Relaxed structures from a DFT study of interstitial H near the interface of amorphous HfO2 on amorphous InGaZnO4

They can include metastable forms and reference structures, such as a clean host or a free molecule. Learned potentials proposed many of the starting structures, and made any amorphous part.

A periodic cell (Ga20HHf40In20O160Zn20, charge +1), relaxed in r2SCAN:
261
Lattice="11 0 0 0 11 0 0 0 26.3517" pbc="T T T"
O 7.924 1.21 0.04
Zn 6.449 4.745 0.069
O 6.046 8.431 0.11
In 1.768 9.336 0.244
O 5.22 0.089 0.46
O 4.412 5.623 0.451
Ga 0.785 4.347 0.686
O 3.448 8.23 0.667
O 10.295 5.578 0.817
Zn 5.214 2.013 1.023
In 9.65 2.075 0.979
O 0.272 7.925 1.143
O 7.656 9.857 1.483
Zn 6.987 7.484 1.552
O 7.167 5.415 1.723
In 4.876 9.557 1.811
In 1.883 1.037 1.921
O 0.683 2.812 1.936
In 9.695 9.558 1.885
O 0.753 10.277 1.853
O 1.814 5.348 1.957
Zn 7.271 0.639 2.077
O 3.633 2.165 2.197
Ga 8.988 5.513 2.232
In 3.664 6.577 2.204
O 8.781 7.477 2.297
O 6.591 2.425 2.383
Ga 0.701 6.773 2.533
O 9.274 0.822 2.688
O 9.218 3.659 2.666
O 5.378 7.736 2.778
O 3.219 10.446 2.803
Zn 2.96 3.795 2.892
Zn 6.231 4.205 3.031
O 2.037 7.825 3.151
O 5.854 10.852 3.396
O 4.504 4.886 3.48
O 10.457 5.933 3.622
Ga 1.65 9.619 3.586
Zn 4.243 0.937 3.711
In 0.097 3.839 3.79
Zn 8.175 2.445 3.901
O 10.348 9.278 3.935
O 1.235 0.623 4.092
O 7.667 5.994 4.537
In 9.119 7.607 4.527
In 10.205 0.359 4.628
O 1.985 4.017 4.564
In 5.789 7.202 4.766
Ga 6.836 10.393 4.854
O 6.766 3.305 5.018
O 3.678 6.825 4.968
O 7.297 8.666 4.987
O 8.171 0.696 5.235
O 10.194 2.634 5.201
O 3.742 1.752 5.378
O 2.096 9.454 5.436
In 3.638 4.814 5.567
Ga 7.269 4.832 5.913
In 2.035 0.634 6.099
Zn 5.421 2.176 6.078
Ga 3.008 8.023 6.141
O 5.968 0.105 6.332
O 5.641 5.614 6.329
O 9.923 7.522 6.475
O 10.979 10.741 6.51
O 4.769 8.478 6.72
Zn 0.392 8.8 6.797
Ga 10.633 3.066 6.951
Ga 7.734 0.987 7.099
O 0.08 4.78 7.424
O 8.348 4.899 7.402
O 1.823 7.446 7.406
Ga 4.88 10.149 7.483
O 1.002 1.935 7.605
O 3.273 4.499 7.585
Ga 9.768 6.11 7.597
O 6.468 2.272 7.694
Zn 5.556 6.97 7.742
O 3.145 10.734 7.715
O 9.194 2.174 7.77
Zn 1.741 5.624 8.111
O 8.462 10.594 8.061
In 10.4 0.401 8.452
O 7.203 7.271 8.692
O 0.592 9.545 8.844
In 7.801 3.475 8.933
O 5.756 10.424 9.049
Zn 2.018 2.283 9.172
Ga 4.197 4.534 9.272
O 4.508 6.439 9.265
O 10.263 6.686 9.335
In 7.563 9.195 9.264
Ga 2.375 10.004 9.263
Zn 5.495 1.399 9.448
O 3.932 2.677 9.551
O 6.096 4.476 10.021
O 3.646 8.906 9.992
O 2.393 5.402 10.114
Ga 10.896 8.347 10.086
O 2.147 0.474 10.29
O 7.174 1.961 10.272
O 10.091 0.939 10.415
Ga 3.152 7.146 10.546
O 9.025 3.976 10.587
In 6.33 6.595 10.561
O 9.27 9.044 10.609
Ga 9.63 5.701 10.784
O 1.34 2.761 10.954
O 1.395 7.91 11.079
O 6.484 8.775 11.094
Ga 4.916 9.846 11.103
O 5.059 0.673 11.314
In 8.306 0.651 11.36
Zn 0.645 0.614 11.568
In 3.386 1.839 11.579
Ga 1.699 4.416 11.645
O 8.18 6.438 11.625
Zn 6.753 3.34 11.703
O 10.994 5.222 11.915
O 4.542 6.749 11.884
O 3.493 3.92 12.141
In 9.858 3.233 12.449
In 8.571 8.446 12.556
O 0.277 9.95 12.564
O 4.213 9.411 12.774
O 7.921 2.171 12.883
Ga 4.461 5.227 12.887
Ga 1.051 8.327 12.967
O 8.073 10.505 13.027
O 10.767 1.556 13.2
O 6.19 4.534 13.152
O 2.638 1.009 13.328
O 2.004 6.69 13.449
O 10.383 7.486 13.368
Zn 5.503 8.239 13.465
O 1.169 3.917 13.59
Zn 7.763 5.795 13.72
O 7.204 7.621 13.846
Zn 10.256 10.715 13.946
O 9.376 4.6 13.996
Hf 0.212 5.724 14.131
Zn 3.277 10.316 14.152
Hf 1.424 2.121 14.459
Hf 7.419 0.974 14.616
O 4.251 5.512 14.717
O 1.843 8.855 14.741
O 5.652 2.26 15.051
Hf 2.982 7.128 15.263
O 4.699 8.214 15.306
Hf 5.673 4.237 15.383
O 8.963 10.884 15.39
O 0.667 0.317 15.519
O 8.427 2.364 15.712
O 7.336 5.22 15.708
O 6.087 10.838 15.716
O 2.873 2.616 15.839
O 1.637 5.651 15.831
O 0.09 2.8 15.928
O 10.187 6.016 15.92
O 3.356 10.727 16.059
Hf 9.184 4.267 16.208
Hf 4.521 1.269 16.505
Hf 10.001 1.162 16.564
Hf 1.302 9.733 16.7
Hf 5.822 9.048 16.751
O 7.506 8.07 16.912
O 2.394 7.849 17.135
O 10.799 8.265 17.128
O 5.364 4.27 17.316
Hf 0.595 6.413 17.443
Hf 1.757 3.352 17.468
O 10.879 4.338 17.655
O 10.461 10.606 17.831
O 5.076 7.408 17.89
O 5.848 1.47 18.027
O 8.303 4.62 17.989
Hf 6.737 6.111 18.106
Hf 9.032 8.763 18.119
O 9.33 2.012 18.283
O 3.467 2.274 18.251
O 2.241 10.253 18.345
O 5.094 9.92 18.519
O 1.029 1.966 18.647
O 2.107 5.141 18.552
O 7.957 10.413 18.567
Hf 3.533 8.495 18.988
Hf 5.21 3.22 19.125
O 8.108 7.181 19.169
Hf 9.816 3.821 19.315
O 10.582 6.109 19.323
Hf 9.637 0.46 19.616
Hf 2.559 0.842 19.65
Hf 6.294 0.244 19.731
O 5.831 5.293 19.666
O 1.655 7.766 19.688
O 9.965 8.851 19.983
O 6.841 2.525 20.149
O 4.559 1.279 20.365
Hf 1.376 5.752 20.369
O 0.469 0.167 20.609
O 8.673 4.822 20.623
O 4.259 7.603 20.638
O 2.974 9.928 20.614
O 9.671 2.227 20.741
O 0.441 4.011 20.726
O 4.137 3.834 20.755
O 8.096 0.185 20.923
Hf 9.249 6.77 20.888
Hf 0.788 9.119 21.026
O 2.268 1.967 21.367
O 5.965 9.938 21.439
Hf 4.663 5.72 21.533
Hf 7.519 3.538 21.715
Hf 0.377 2.195 21.834
O 0.153 7.007 21.762
O 7.853 7.854 21.839
O 2.545 5.943 21.982
O 6.493 5.223 22.246
Hf 4.17 9.238 22.233
Hf 4.114 2.338 22.289
Hf 7.887 9.802 22.393
O 2.064 8.686 22.605
O 10.059 9.524 22.572
O 4.025 0.242 22.84
O 6.144 2.47 22.879
O 8.903 5.724 23.003
O 5.058 7.396 23.068
O 8.736 2.837 23.215
O 4.124 4.293 23.172
O 0.597 0.799 23.446
Hf 1.519 6.959 23.435
O 0.449 3.366 23.485
Hf 7.163 6.758 23.522
O 8.513 0.087 24.041
O 7.192 8.799 24.107
Hf 9.755 4.346 24.231
O 3.255 2.15 24.299
Hf 10.392 10.399 24.366
O 3.974 9.285 24.509
O 6.132 0.403 24.579
Hf 7.287 2.119 24.601
O 0.053 6.028 24.598
O 2.94 6.322 24.721
Hf 4.14 0.265 24.86
O 5.872 5.872 24.881
O 0.647 8.625 24.907
Hf 1.191 2.026 24.998
Hf 3.891 4.341 25.115
Hf 4.575 7.436 25.302
O 8.081 3.958 25.393
O 8.328 6.659 25.461
O 5.503 3.07 25.744
H 8.231 5.713 25.705
Hf 7.273 10.078 25.763
O 10.838 0.75 25.941
O 10.643 3.291 25.883
Hf 10.229 7.331 25.902
O 9.322 9.255 25.904
O 2.159 3.709 25.966
O 2.412 0.398 26.117

A periodic cell (Ga20HHf40In20O160Zn20, charge +1), relaxed in r2SCAN:
261
Lattice="11 0 0 0 11 0 0 0 26.3517" pbc="T T T"
O 7.923 1.155 0.056
O 6.074 8.438 0.148
In 1.722 9.31 0.262
O 4.383 5.711 0.443
O 5.254 0.073 0.481
Ga 0.829 4.334 0.696
O 3.45 8.272 0.664
O 10.328 5.573 0.831
Zn 5.251 2.031 1.011
In 9.639 2.09 0.979
O 0.194 7.952 1.149
Zn 6.946 7.441 1.585
O 7.663 9.896 1.579
O 7.175 5.404 1.697
In 4.85 9.565 1.849
In 1.892 1.036 1.919
In 9.7 9.514 1.886
O 0.741 10.291 1.871
O 0.712 2.814 1.957
O 1.812 5.356 1.977
Zn 7.292 0.659 2.216
O 3.654 2.158 2.192
Ga 8.993 5.517 2.223
In 3.643 6.59 2.212
O 8.747 7.466 2.307
O 6.604 2.436 2.386
Ga 0.675 6.785 2.509
O 9.28 0.878 2.72
O 9.231 3.675 2.653
O 5.356 7.741 2.801
O 3.208 10.459 2.832
Zn 2.97 3.783 2.897
Zn 6.221 4.21 2.994
O 2.018 7.839 3.126
O 5.833 10.851 3.44
O 4.507 4.89 3.481
O 10.451 5.944 3.626
Ga 1.634 9.626 3.596
Zn 4.235 0.957 3.728
In 0.105 3.853 3.788
Zn 8.224 2.49 3.943
O 10.328 9.274 3.944
O 1.227 0.625 4.11
O 7.648 5.985 4.534
In 9.103 7.598 4.535
In 10.197 0.353 4.633
O 1.99 4 4.568
In 5.768 7.191 4.78
Ga 6.827 10.377 4.889
O 6.775 3.291 5.033
O 3.653 6.816 4.974
O 7.28 8.649 5.013
O 10.166 2.659 5.196
O 8.168 0.673 5.259
O 3.736 1.764 5.397
O 2.074 9.443 5.445
In 3.632 4.802 5.573
Ga 7.258 4.826 5.915
In 2.027 0.636 6.107
Zn 5.425 2.171 6.084
Ga 2.991 8.014 6.151
O 5.628 5.604 6.337
O 5.959 0.099 6.357
O 9.912 7.525 6.481
O 10.969 10.746 6.519
O 4.754 8.471 6.725
Zn 0.38 8.804 6.799
Ga 10.619 3.073 6.95
Ga 7.73 0.983 7.113
O 0.071 4.785 7.425
O 8.34 4.9 7.402
O 1.811 7.449 7.424
Ga 4.866 10.139 7.497
O 0.992 1.943 7.603
O 3.262 4.495 7.591
Ga 9.758 6.112 7.601
O 6.463 2.268 7.707
Zn 5.551 6.966 7.745
O 3.133 10.729 7.718
O 9.188 2.175 7.773
Zn 1.731 5.623 8.116
O 8.456 10.6 8.088
In 10.396 0.409 8.461
O 7.199 7.264 8.692
O 0.581 9.551 8.849
In 7.795 3.478 8.935
O 5.746 10.414 9.063
Zn 2.016 2.284 9.167
Ga 4.191 4.53 9.273
O 4.504 6.436 9.267
O 10.257 6.692 9.336
In 7.558 9.186 9.269
Ga 2.365 9.998 9.268
Zn 5.493 1.396 9.446
O 3.928 2.671 9.549
O 6.09 4.471 10.017
O 3.642 8.904 9.989
O 2.39 5.4 10.113
Ga 10.89 8.349 10.088
O 2.147 0.474 10.289
O 7.171 1.96 10.274
O 10.085 0.951 10.425
Ga 3.149 7.144 10.544
O 9.037 3.976 10.57
In 6.325 6.587 10.562
O 9.265 9.047 10.616
Ga 9.632 5.701 10.782
O 1.333 2.757 10.95
O 1.395 7.913 11.072
O 6.48 8.765 11.096
Ga 4.916 9.845 11.097
O 5.063 0.672 11.318
In 8.296 0.638 11.355
Zn 0.645 0.621 11.566
In 3.387 1.834 11.575
Ga 1.702 4.411 11.639
O 8.178 6.431 11.623
Zn 6.731 3.318 11.705
O 0.001 5.221 11.907
O 4.539 6.746 11.883
O 3.496 3.915 12.127
In 9.856 3.22 12.424
In 8.568 8.441 12.559
O 0.284 9.956 12.558
O 4.212 9.409 12.77
O 7.921 2.162 12.878
Ga 4.454 5.224 12.884
Ga 1.058 8.332 12.959
O 8.06 10.498 13.025
O 6.178 4.52 13.138
O 10.773 1.561 13.205
O 2.647 1.01 13.33
O 10.388 7.489 13.35
O 2.014 6.697 13.439
Zn 5.503 8.238 13.458
O 1.188 3.922 13.585
Zn 7.754 5.782 13.69
O 7.201 7.614 13.843
Zn 10.268 10.713 13.944
O 9.389 4.596 13.969
Hf 0.221 5.727 14.11
Zn 3.278 10.315 14.148
Hf 1.431 2.128 14.452
Hf 7.419 0.966 14.61
O 4.251 5.51 14.713
O 1.844 8.857 14.739
O 5.652 2.251 15.051
Hf 2.987 7.133 15.257
O 4.706 8.213 15.305
Hf 5.668 4.23 15.381
O 8.967 10.876 15.38
O 0.672 0.314 15.514
O 8.434 2.357 15.696
O 7.34 5.2 15.652
O 6.09 10.832 15.721
O 2.881 2.614 15.843
O 1.646 5.657 15.82
O 0.1 2.794 15.923
O 10.195 6.026 15.892
O 3.357 10.72 16.059
Hf 9.186 4.273 16.165
Hf 10.003 1.161 16.545
Hf 4.519 1.262 16.506
Hf 1.31 9.738 16.703
Hf 5.828 9.04 16.753
O 7.512 8.062 16.926
O 2.395 7.856 17.133
O 10.796 8.271 17.133
O 5.387 4.266 17.322
Hf 0.596 6.418 17.422
Hf 1.763 3.353 17.469
O 10.891 4.353 17.623
O 10.473 10.618 17.827
O 8.309 4.644 17.93
O 5.075 7.407 17.892
O 5.844 1.46 18.03
Hf 6.733 6.112 18.127
Hf 9.036 8.765 18.134
O 9.336 2.018 18.265
O 3.466 2.273 18.261
O 2.248 10.268 18.35
O 2.109 5.143 18.549
O 5.11 9.914 18.528
O 7.97 10.425 18.57
O 1.019 1.994 18.672
Hf 3.536 8.5 18.995
Hf 5.213 3.212 19.133
O 8.087 7.203 19.2
Hf 9.828 3.825 19.271
O 10.581 6.117 19.305
Hf 9.666 0.476 19.599
Hf 6.299 0.251 19.726
Hf 2.55 0.848 19.675
O 5.803 5.299 19.67
O 1.659 7.774 19.689
O 9.963 8.871 19.991
O 6.845 2.487 20.141
O 4.555 1.262 20.372
Hf 1.379 5.762 20.361
O 8.597 4.806 20.483
O 0.475 0.173 20.609
O 4.261 7.599 20.648
O 2.985 9.925 20.616
O 9.65 2.256 20.738
O 0.414 4.039 20.731
O 4.139 3.813 20.765
O 8.131 0.183 20.923
Hf 9.253 6.712 20.875
Hf 0.791 9.118 21.033
O 2.257 1.98 21.397
Hf 4.667 5.692 21.538
O 6.012 9.918 21.468
Hf 7.631 3.47 21.695
O 0.155 7.015 21.752
Hf 0.36 2.235 21.864
O 7.931 7.819 21.931
O 2.557 5.927 21.969
O 6.502 5.116 22.228
Hf 4.19 9.211 22.232
Hf 4.129 2.327 22.305
Hf 7.947 9.816 22.352
O 2.078 8.682 22.606
O 10.068 9.549 22.578
O 4.033 0.219 22.835
O 6.196 2.427 22.85
O 8.93 5.521 22.813
O 5.151 7.369 23.057
O 8.811 2.772 23.221
O 4.149 4.273 23.194
Hf 1.542 6.947 23.431
O 0.584 0.806 23.456
O 0.457 3.385 23.515
Hf 7.193 6.574 23.477
O 8.488 0.068 24.031
O 7.267 8.737 24.204
O 3.257 2.112 24.296
Hf 9.723 4.385 24.289
Hf 10.397 10.403 24.393
Hf 7.338 2.035 24.542
O 4.02 9.251 24.48
O 6.114 0.357 24.586
O 0.106 5.995 24.579
O 2.978 6.351 24.688
H 8.071 8.426 24.679
Hf 4.124 0.234 24.854
O 5.871 5.818 24.887
O 0.605 8.626 24.906
Hf 1.204 2.04 24.996
O 8.48 6.535 25.149
Hf 3.97 4.349 25.156
Hf 4.604 7.421 25.331
O 8.132 3.759 25.408
O 5.532 3.08 25.749
O 10.828 0.75 25.946
O 10.685 3.291 25.912
Hf 10.177 7.247 25.859
O 9.248 9.229 25.896
Hf 7.221 10.183 25.914
O 2.216 3.703 25.985
O 2.41 0.365 26.122
Zn 6.734 4.768 26.296

A periodic cell (Ga20HHf40In20O160Zn20, charge -1), relaxed in r2SCAN:
261
Lattice="11 0 0 0 11 0 0 0 26.3517" pbc="T T T"
O 7.792 1.108 0.009
O 4.623 5.734 0.244
O 6.033 8.507 0.193
In 1.761 9.376 0.201
O 5.236 0.045 0.459
O 3.437 8.27 0.644
Ga 0.947 4.357 0.704
In 9.455 2.21 0.815
O 10.437 5.624 0.916
O 0.276 7.99 1.107
Zn 5.149 1.917 1.152
O 7.718 9.836 1.523
Zn 7.064 7.691 1.643
O 7.234 5.565 1.75
In 4.826 9.578 1.816
In 9.761 9.581 1.821
O 0.776 10.332 1.84
In 1.877 1.091 1.917
O 1.956 5.446 1.906
Zn 7.283 0.632 2.027
O 0.877 2.96 2.061
In 3.76 6.586 2.056
O 3.64 2.154 2.337
O 6.628 2.48 2.319
Ga 9.057 5.575 2.271
O 8.863 7.522 2.339
Ga 0.749 6.81 2.465
O 9.256 0.986 2.654
O 9.249 3.747 2.705
Zn 6.199 4.27 2.794
O 5.384 7.77 2.793
O 3.214 10.461 2.849
Zn 2.916 3.819 2.912
O 2.061 7.865 3.144
O 4.526 4.93 3.399
O 5.867 10.903 3.392
Ga 1.63 9.63 3.587
O 10.547 6 3.654
Zn 4.21 0.904 3.797
Zn 8.143 2.491 3.798
In 0.105 3.898 3.831
O 10.382 9.354 3.924
O 1.248 0.646 4.108
In 9.178 7.66 4.53
In 10.21 0.435 4.585
O 2.006 4.08 4.62
O 7.726 6.03 4.565
In 5.823 7.193 4.749
Ga 6.861 10.411 4.83
O 3.72 6.836 4.998
O 7.317 8.682 4.972
O 6.813 3.267 5.051
O 8.197 0.689 5.241
O 10.247 2.658 5.234
O 3.744 1.754 5.454
O 2.081 9.458 5.462
In 3.682 4.83 5.558
Ga 7.308 4.818 5.882
In 2.018 0.647 6.115
Zn 5.455 2.189 6.07
Ga 3.026 8.035 6.144
O 5.987 0.111 6.322
O 5.674 5.595 6.32
O 9.947 7.558 6.493
O 10.971 10.778 6.507
O 4.783 8.497 6.738
Zn 0.42 8.838 6.78
Ga 10.652 3.087 6.974
Ga 7.754 0.997 7.083
O 0.095 4.802 7.449
O 8.365 4.913 7.4
O 1.85 7.468 7.43
Ga 4.893 10.173 7.476
O 1.009 1.949 7.639
O 3.302 4.506 7.587
Ga 9.778 6.131 7.594
O 6.478 2.258 7.72
Zn 5.575 6.969 7.719
O 3.155 10.749 7.726
O 9.204 2.191 7.78
Zn 1.771 5.636 8.09
O 8.467 10.615 8.079
In 10.406 0.418 8.453
O 7.212 7.283 8.688
In 7.807 3.484 8.928
O 0.604 9.565 8.851
O 5.761 10.432 9.051
Zn 2.045 2.294 9.181
Ga 4.219 4.544 9.262
O 4.521 6.457 9.251
O 10.26 6.708 9.337
In 7.565 9.207 9.262
Ga 2.389 10.014 9.266
Zn 5.514 1.403 9.45
O 3.95 2.686 9.569
O 6.108 4.49 10.002
O 3.651 8.919 10.013
O 2.412 5.407 10.111
Ga 10.903 8.361 10.084
O 2.165 0.479 10.305
O 7.187 1.974 10.293
O 10.099 0.944 10.424
Ga 3.159 7.152 10.533
O 9.044 3.983 10.576
In 6.332 6.607 10.555
O 9.275 9.057 10.612
Ga 9.639 5.71 10.778
O 1.342 2.77 10.951
O 1.4 7.915 11.078
O 6.494 8.782 11.092
Ga 4.927 9.848 11.122
O 5.072 0.676 11.32
In 8.318 0.651 11.376
Zn 0.657 0.604 11.57
In 3.4 1.844 11.589
Ga 1.71 4.424 11.637
O 8.185 6.444 11.616
Zn 6.761 3.329 11.711
O 0.011 5.239 11.9
O 4.541 6.757 11.868
O 3.493 3.923 12.152
In 9.886 3.227 12.427
In 8.582 8.452 12.559
O 0.274 9.944 12.567
O 4.238 9.421 12.8
O 7.946 2.17 12.895
Ga 4.458 5.245 12.879
Ga 1.056 8.322 12.97
O 8.06 10.5 13.037
O 6.18 4.536 13.116
O 10.784 1.548 13.187
O 2.643 0.998 13.325
O 10.386 7.484 13.364
O 2.009 6.691 13.454
Zn 5.522 8.269 13.523
O 1.165 3.911 13.571
Zn 7.761 5.783 13.688
O 7.216 7.616 13.84
O 9.388 4.596 13.962
Zn 10.299 10.722 13.976
Hf 0.218 5.715 14.126
Zn 3.283 10.315 14.18
Hf 1.432 2.12 14.457
Hf 7.438 0.964 14.636
O 4.257 5.531 14.706
O 1.839 8.856 14.745
O 5.666 2.253 15.033
Hf 2.973 7.128 15.284
O 4.686 8.226 15.337
Hf 5.661 4.231 15.373
O 9 10.901 15.399
O 0.685 0.322 15.528
O 7.336 5.193 15.634
O 8.437 2.355 15.741
O 6.109 10.824 15.719
O 2.885 2.647 15.808
O 1.63 5.631 15.828
O 0.091 2.815 15.898
O 10.183 6.013 15.897
O 3.373 10.743 16.073
Hf 9.168 4.272 16.181
Hf 4.523 1.289 16.507
Hf 10.027 1.177 16.608
Hf 1.257 9.71 16.724
Hf 5.805 9.058 16.804
O 7.468 8.028 16.946
O 2.353 7.834 17.135
O 10.762 8.245 17.128
O 5.356 4.244 17.292
Hf 1.746 3.363 17.441
Hf 0.564 6.397 17.45
O 10.836 4.319 17.655
O 10.443 10.583 17.815
O 8.267 4.623 17.936
O 5.04 7.409 17.908
O 5.836 1.457 18.023
Hf 6.726 6.126 18.142
O 3.444 2.286 18.228
Hf 9.005 8.741 18.154
O 9.29 1.951 18.332
O 2.219 10.217 18.344
O 0.995 1.91 18.511
O 2.06 5.149 18.54
O 5.067 9.916 18.548
O 7.906 10.381 18.56
Hf 3.507 8.488 19.035
Hf 5.205 3.212 19.127
O 8.07 7.185 19.237
Hf 9.761 3.753 19.306
O 10.529 6.139 19.308
Hf 2.516 0.832 19.623
O 5.78 5.292 19.639
Hf 9.618 0.377 19.668
O 1.632 7.76 19.701
Hf 6.277 0.245 19.769
O 9.943 8.99 19.959
O 6.81 2.495 20.168
O 4.511 1.269 20.326
Hf 1.325 5.756 20.373
O 8.562 4.742 20.52
O 0.476 0.17 20.587
O 2.965 9.944 20.625
O 4.075 3.85 20.695
O 0.37 4.005 20.674
O 4.249 7.615 20.681
O 9.62 2.186 20.814
O 8.068 0.135 20.943
Hf 9.217 6.617 20.947
Hf 0.74 9.121 21.072
O 2.198 2.006 21.27
Hf 4.618 5.711 21.532
O 5.954 9.898 21.451
O 0.116 6.988 21.747
Hf 7.491 3.511 21.794
Hf 0.336 2.207 21.869
O 7.92 7.776 21.939
O 2.502 5.938 21.96
Hf 4.039 2.356 22.222
O 6.465 5.229 22.171
Hf 4.14 9.295 22.274
Hf 7.873 9.742 22.436
O 10.136 9.495 22.536
O 2.071 8.669 22.609
O 4.016 0.265 22.81
O 6.027 2.443 22.801
O 8.906 5.539 22.86
O 4.039 4.306 23.121
O 5.067 7.243 23.151
O 0.56 0.799 23.424
O 8.518 2.921 23.435
O 0.284 3.373 23.503
Hf 7.169 6.646 23.548
Hf 1.538 6.937 23.471
O 8.548 10.878 24.029
O 3.052 2.129 24.08
O 7.096 8.74 24.107
Hf 9.629 4.393 24.423
Hf 10.412 10.364 24.366
O 6.17 0.402 24.494
O 4.017 9.389 24.501
O 0.087 5.996 24.592
O 6.202 4.433 24.707
O 2.991 6.388 24.706
Hf 6.942 2.373 24.762
Hf 4.179 0.465 24.852
O 0.643 8.596 24.891
Hf 1.168 2.067 24.979
Hf 4.072 4.309 25.085
H 6.266 6.712 25.201
O 8.513 6.281 25.266
Hf 4.617 7.578 25.254
O 4.996 2.473 25.682
Hf 7.253 10.104 25.726
O 10.774 0.782 25.917
O 8.322 3.598 25.903
Hf 10.189 7.261 25.881
O 9.302 9.177 25.903
O 10.805 3.356 25.952
O 2.315 3.665 26.001
O 2.412 0.452 26.121
Zn 6.989 5.181 26.265
